Relaxed structures: Fm-3m CaF2(110) on Fm-3m BaTe(100)

6 cells of CaF2(110) on 5 of BaTe(100), with [1-10] along [01-3]; the film is strained by +2.3% and −3.6% in the plane and +1.2% along its normal. The learned potential PET-MAD placed the film on the substrate, for up to three pairs of terminations. DFT then relaxed up to 6 Å on each side of the interface, with the rest of the substrate held and the rest of the film rigid, and the same atoms of each slab alone.

The interface (30 Ba, 60 Ca, 120 F and 30 Te atoms), relaxed in r2SCAN+rVV10:
240
Lattice="4.9642 9.9285 0 -9.9285 4.9642 0 0 0 51.2" pbc="T T F"
Ba -2.476 2.485 6.64
Te -9.924 4.969 6.561
Te -4.959 4.969 6.561
Te 0.005 4.969 6.561
Ba -7.44 7.449 6.64
Ba -2.476 7.449 6.64
Ba 2.488 7.449 6.64
Te -4.959 9.933 6.561
Te 0.005 9.933 6.561
Ba -2.476 12.414 6.64
Ba -9.922 4.97 10.041
Ba -4.958 4.97 10.041
Ba 0.006 4.97 10.041
Ba -4.958 9.934 10.041
Ba 0.007 9.934 10.041
Te -2.478 2.489 10.062
Te -7.443 7.453 10.062
Te -2.478 7.453 10.062
Te 2.486 7.453 10.062
Te -2.478 12.417 10.062
Te 0 0 13.564
Ba -2.482 2.482 13.564
Te -4.964 4.964 13.564
Te 0 4.964 13.564
Ba -7.446 7.446 13.564
Ba -2.482 7.446 13.564
Ba 2.482 7.446 13.564
Te -4.964 9.928 13.564
Te 0 9.928 13.564
Ba -2.482 12.411 13.564
Ba 0 0 17.074
Te -2.482 2.482 17.074
Ba -4.964 4.964 17.074
Ba 0 4.964 17.074
Te -7.446 7.446 17.074
Te -2.482 7.446 17.074
Te 2.482 7.446 17.074
Ba -4.964 9.928 17.074
Ba 0 9.928 17.074
Te -2.482 12.411 17.074
Te 0.03 9.896 20.529
Te 4.932 9.934 20.521
Ba -2.505 2.534 20.6
Te -5.003 4.973 20.627
Ba -2.466 7.393 20.552
Ba 2.503 7.366 20.588
Ba -7.461 7.464 20.569
Te -4.925 9.891 20.599
Ba -2.481 12.4 20.604
Te 0.001 4.945 20.669
Ba -0.123 0.121 23.914
Ba 0.1 9.71 23.918
Te -7.495 7.445 24.048
Te -2.439 7.367 23.999
Te -2.64 2.579 24.147
Te 2.639 7.3 24.119
Ba -4.753 9.919 24.117
Te -2.483 12.394 24.122
Ba -5.144 4.958 24.172
Ba -0.005 4.905 24.462
F -0.255 0.553 26.532
F 0.166 8.976 26.498
F -4.726 10.928 26.799
F -5.3 3.452 26.989
F 1.153 4.152 26.987
F -1.233 5.373 26.959
F -3.756 6.451 27.135
Ca -8.255 6.765 27.132
Ca -1.765 7.689 27.097
Ca -4.915 13.249 27.144
F -7.903 4.532 27.219
F -6.284 7.909 27.246
F -2.112 9.937 27.23
Ca -3.221 4.257 27.282
Ca -6.749 10.106 27.304
Ca -0.118 11.092 27.257
F -3.016 2.031 27.416
F 2.976 7.362 27.435
F 0.358 2.382 28.929
F -0.405 7.093 28.904
Ca -6.646 3.937 28.99
Ca -0.03 4.737 28.967
Ca -4.989 7.187 28.989
F 3.811 9.162 29.044
Ca -3.331 10.468 29.029
F -3.792 12.688 29.019
Ca -1.718 1.405 29.084
F -2.044 3.74 29.135
F -4.542 4.885 29.125
F -7.071 6.195 29.094
Ca 1.689 8.027 29.097
F -2.919 8.186 29.061
F -5.412 9.542 29.109
F 1.097 10.201 29.069
F -1.254 11.627 29.105
F 1.999 5.694 29.163
F -0.448 0.82 31.019
F -2.915 2.004 30.98
F -5.408 3.279 31.035
F 1.172 4.058 30.978
Ca -3.336 4.32 31.032
F -7.868 4.483 30.965
F -1.21 5.379 30.965
F -3.756 6.592 31.011
Ca -8.29 6.78 30.995
F 2.883 7.43 30.985
Ca -1.678 7.615 30.99
F -6.204 7.813 31.003
F 0.41 8.607 31.026
F -2.106 9.891 30.974
Ca -6.635 10.077 31.036
Ca -0.037 10.923 31.021
F -4.549 11.124 31.029
Ca -4.966 13.405 30.996
Ca -1.675 1.405 32.938
F 0.414 2.43 32.937
F -2.107 3.691 32.937
Ca -6.639 3.887 32.938
Ca -0.02 4.715 32.938
F -4.551 4.913 32.937
F 2.068 5.74 32.937
F -7.071 6.173 32.937
F -0.452 7 32.937
Ca -4.984 7.197 32.938
Ca 1.635 8.024 32.938
F -2.896 8.222 32.937
F 3.723 9.05 32.937
F -5.416 9.482 32.937
F 1.203 10.31 32.937
Ca -3.329 10.506 32.938
F -1.241 11.532 32.937
F -3.761 12.792 32.937
F -0.452 0.795 34.879
F -2.896 2.017 34.879
F -5.416 3.277 34.879
F 1.203 4.104 34.879
Ca -3.329 4.301 34.88
F -7.86 4.499 34.879
F -1.241 5.326 34.879
F -3.761 6.586 34.879
Ca -8.294 6.783 34.88
F 2.858 7.414 34.879
Ca -1.675 7.611 34.88
F -6.206 7.808 34.879
F 0.413 8.636 34.879
F -2.107 9.896 34.879
Ca -6.639 10.093 34.88
Ca -0.02 10.92 34.88
F -4.551 11.118 34.879
Ca -4.984 13.402 34.88
Ca -1.675 1.405 36.823
F 0.414 2.43 36.821
F -2.107 3.691 36.822
Ca -6.639 3.887 36.823
Ca -0.02 4.715 36.823
F -4.551 4.913 36.821
F 2.068 5.74 36.821
F -7.071 6.173 36.822
F -0.452 7 36.822
Ca -4.984 7.197 36.823
Ca 1.635 8.024 36.823
F -2.896 8.222 36.821
F 3.723 9.05 36.821
F -5.416 9.482 36.822
F 1.203 10.31 36.822
Ca -3.329 10.506 36.823
F -1.241 11.532 36.821
F -3.761 12.792 36.822
F -0.452 0.795 38.764
F -2.896 2.017 38.764
F -5.416 3.277 38.764
F 1.203 4.104 38.764
Ca -3.329 4.301 38.765
F -7.86 4.499 38.764
F -1.241 5.326 38.764
F -3.761 6.586 38.764
Ca -8.294 6.783 38.765
F 2.858 7.414 38.764
Ca -1.675 7.611 38.765
F -6.206 7.808 38.764
F 0.413 8.636 38.764
F -2.107 9.896 38.764
Ca -6.639 10.093 38.765
Ca -0.02 10.92 38.765
F -4.551 11.118 38.764
Ca -4.984 13.402 38.765
Ca -1.674 1.404 40.683
F 0.417 2.428 40.715
F -2.105 3.69 40.715
Ca -6.638 3.886 40.683
Ca -0.019 4.714 40.683
F -4.547 4.91 40.715
F 2.072 5.738 40.715
F -7.069 6.172 40.715
F -0.45 7 40.715
Ca -4.983 7.196 40.683
Ca 1.636 8.023 40.683
F -2.892 8.22 40.715
F 3.727 9.047 40.715
F -5.414 9.482 40.715
F 1.205 10.309 40.715
Ca -3.328 10.505 40.683
F -1.238 11.53 40.715
F -3.76 12.791 40.715
F -0.443 0.792 42.623
F -2.903 2.02 42.626
F -5.407 3.274 42.623
F 1.212 4.101 42.623
F -7.867 4.502 42.626
F -1.248 5.33 42.626
F -3.753 6.583 42.623
F 2.866 7.411 42.623
F -6.212 7.812 42.626
F 0.407 8.639 42.626
F -2.098 9.893 42.623
F -4.558 11.121 42.626
Ca -3.328 4.301 42.739
Ca -8.292 6.783 42.739
Ca -1.673 7.61 42.739
Ca -6.638 10.092 42.739
Ca -0.019 10.92 42.739
Ca -4.983 13.402 42.739
Ca -1.67 1.405 44.412
Ca -6.635 3.887 44.412
Ca -0.015 4.714 44.412
Ca -4.98 7.196 44.412
Ca 1.639 8.024 44.412
Ca -3.325 10.506 44.412
F 0.344 2.467 44.612
F -2.025 3.651 44.616
F -4.62 4.949 44.612
F 1.999 5.776 44.612
F -6.989 6.133 44.616
F -0.37 6.961 44.616
F -2.965 8.258 44.612
F 3.654 9.086 44.612
F -5.335 9.443 44.616
F 1.284 10.27 44.616
F -1.311 11.568 44.612
F -3.68 12.752 44.616

The strained slab of Fm-3m CaF2(110) alone (60 Ca and 120 F atoms), relaxed in r2SCAN+rVV10:
180
Lattice="4.9642 9.9285 0 -9.9285 4.9642 0 0 0 30.72" pbc="T T F"
F -0.376 0.75 6.617
F -2.965 2.044 6.617
F -5.34 3.232 6.617
F 1.279 4.06 6.617
F -7.929 4.526 6.617
F -1.31 5.354 6.617
F -3.686 6.542 6.617
F 2.933 7.369 6.617
F -6.274 7.836 6.617
F 0.345 8.663 6.617
F -2.031 9.851 6.617
F -4.619 11.145 6.617
Ca -3.326 4.293 6.804
Ca -8.29 6.775 6.804
Ca -1.671 7.602 6.804
Ca -6.635 10.085 6.804
Ca -0.016 10.912 6.804
Ca -4.981 13.394 6.804
Ca -1.672 1.398 8.486
Ca -6.636 3.88 8.486
Ca -0.017 4.707 8.486
Ca -4.981 7.189 8.486
Ca 1.638 8.016 8.486
Ca -3.326 10.498 8.486
F 0.407 2.427 8.595
F -2.096 3.678 8.596
F -4.557 4.909 8.595
F 2.062 5.736 8.595
F -7.061 6.16 8.596
F -0.441 6.988 8.596
F -2.902 8.218 8.595
F 3.717 9.046 8.595
F -5.405 9.47 8.596
F 1.213 10.297 8.596
F -1.248 11.528 8.595
F -3.751 12.779 8.596
F -0.451 0.787 10.503
F -2.895 2.009 10.503
F -5.415 3.269 10.503
F 1.204 4.096 10.503
Ca -3.328 4.293 10.538
F -7.859 4.491 10.503
F -1.24 5.318 10.503
F -3.76 6.578 10.503
Ca -8.292 6.776 10.538
F 2.859 7.406 10.503
Ca -1.673 7.603 10.538
F -6.204 7.8 10.503
F 0.414 8.628 10.503
F -2.106 9.888 10.503
Ca -6.637 10.085 10.538
Ca -0.018 10.912 10.538
F -4.55 11.11 10.503
Ca -4.983 13.395 10.538
Ca -1.675 1.398 12.448
F 0.414 2.423 12.447
F -2.107 3.683 12.447
Ca -6.639 3.88 12.448
Ca -0.02 4.707 12.448
F -4.551 4.905 12.447
F 2.068 5.732 12.447
F -7.071 6.165 12.447
F -0.452 6.992 12.447
Ca -4.984 7.189 12.448
Ca 1.635 8.017 12.448
F -2.896 8.214 12.447
F 3.723 9.042 12.447
F -5.416 9.475 12.447
F 1.203 10.302 12.447
Ca -3.329 10.499 12.448
F -1.241 11.524 12.447
F -3.761 12.784 12.447
F -0.452 0.787 14.389
F -2.896 2.009 14.389
F -5.416 3.269 14.389
F 1.203 4.097 14.389
Ca -3.329 4.293 14.391
F -7.86 4.491 14.389
F -1.241 5.319 14.389
F -3.761 6.579 14.389
Ca -8.293 6.776 14.391
F 2.858 7.406 14.389
Ca -1.675 7.603 14.391
F -6.205 7.801 14.389
F 0.414 8.628 14.389
F -2.107 9.888 14.389
Ca -6.639 10.085 14.391
Ca -0.02 10.912 14.391
F -4.551 11.11 14.389
Ca -4.984 13.395 14.391
Ca -1.675 1.398 16.333
F 0.414 2.423 16.332
F -2.107 3.683 16.332
Ca -6.639 3.88 16.333
Ca -0.02 4.707 16.333
F -4.551 4.905 16.332
F 2.068 5.732 16.332
F -7.071 6.165 16.332
F -0.452 6.992 16.332
Ca -4.984 7.189 16.333
Ca 1.635 8.017 16.333
F -2.896 8.214 16.332
F 3.723 9.042 16.332
F -5.416 9.475 16.332
F 1.203 10.302 16.332
Ca -3.329 10.499 16.333
F -1.241 11.524 16.332
F -3.761 12.784 16.332
F -0.452 0.787 18.274
F -2.896 2.009 18.274
F -5.416 3.269 18.274
F 1.203 4.097 18.274
Ca -3.329 4.293 18.275
F -7.86 4.491 18.274
F -1.241 5.319 18.274
F -3.761 6.579 18.274
Ca -8.293 6.776 18.275
F 2.858 7.406 18.274
Ca -1.675 7.603 18.275
F -6.205 7.801 18.274
F 0.414 8.628 18.274
F -2.107 9.888 18.274
Ca -6.639 10.085 18.275
Ca -0.02 10.912 18.275
F -4.551 11.11 18.274
Ca -4.984 13.395 18.275
Ca -1.673 1.396 20.193
F 0.417 2.421 20.225
F -2.105 3.682 20.225
Ca -6.638 3.878 20.193
Ca -0.019 4.706 20.193
F -4.547 4.903 20.225
F 2.072 5.73 20.225
F -7.069 6.164 20.225
F -0.45 6.992 20.225
Ca -4.983 7.188 20.193
Ca 1.636 8.015 20.193
F -2.892 8.212 20.225
F 3.727 9.04 20.225
F -5.414 9.474 20.225
F 1.205 10.301 20.225
Ca -3.328 10.498 20.193
F -1.237 11.522 20.225
F -3.759 12.783 20.225
F -0.443 0.784 22.133
F -2.903 2.013 22.136
F -5.407 3.266 22.133
F 1.212 4.094 22.133
F -7.867 4.495 22.136
F -1.248 5.322 22.136
F -3.753 6.576 22.133
F 2.866 7.403 22.133
F -6.212 7.804 22.136
F 0.407 8.631 22.136
F -2.098 9.885 22.133
F -4.558 11.114 22.136
Ca -3.328 4.293 22.249
Ca -8.292 6.775 22.249
Ca -1.673 7.602 22.249
Ca -6.637 10.085 22.249
Ca -0.019 10.912 22.249
Ca -4.983 13.394 22.249
Ca -1.67 1.397 23.922
Ca -6.634 3.879 23.922
Ca -0.015 4.706 23.922
Ca -4.98 7.189 23.922
Ca 1.639 8.016 23.922
Ca -3.325 10.498 23.922
F 0.344 2.459 24.123
F -2.025 3.644 24.126
F -4.62 4.941 24.123
F 1.999 5.768 24.123
F -6.989 6.126 24.126
F -0.37 6.953 24.126
F -2.965 8.251 24.123
F 3.654 9.078 24.123
F -5.334 9.435 24.126
F 1.285 10.263 24.126
F -1.311 11.56 24.123
F -3.68 12.745 24.126
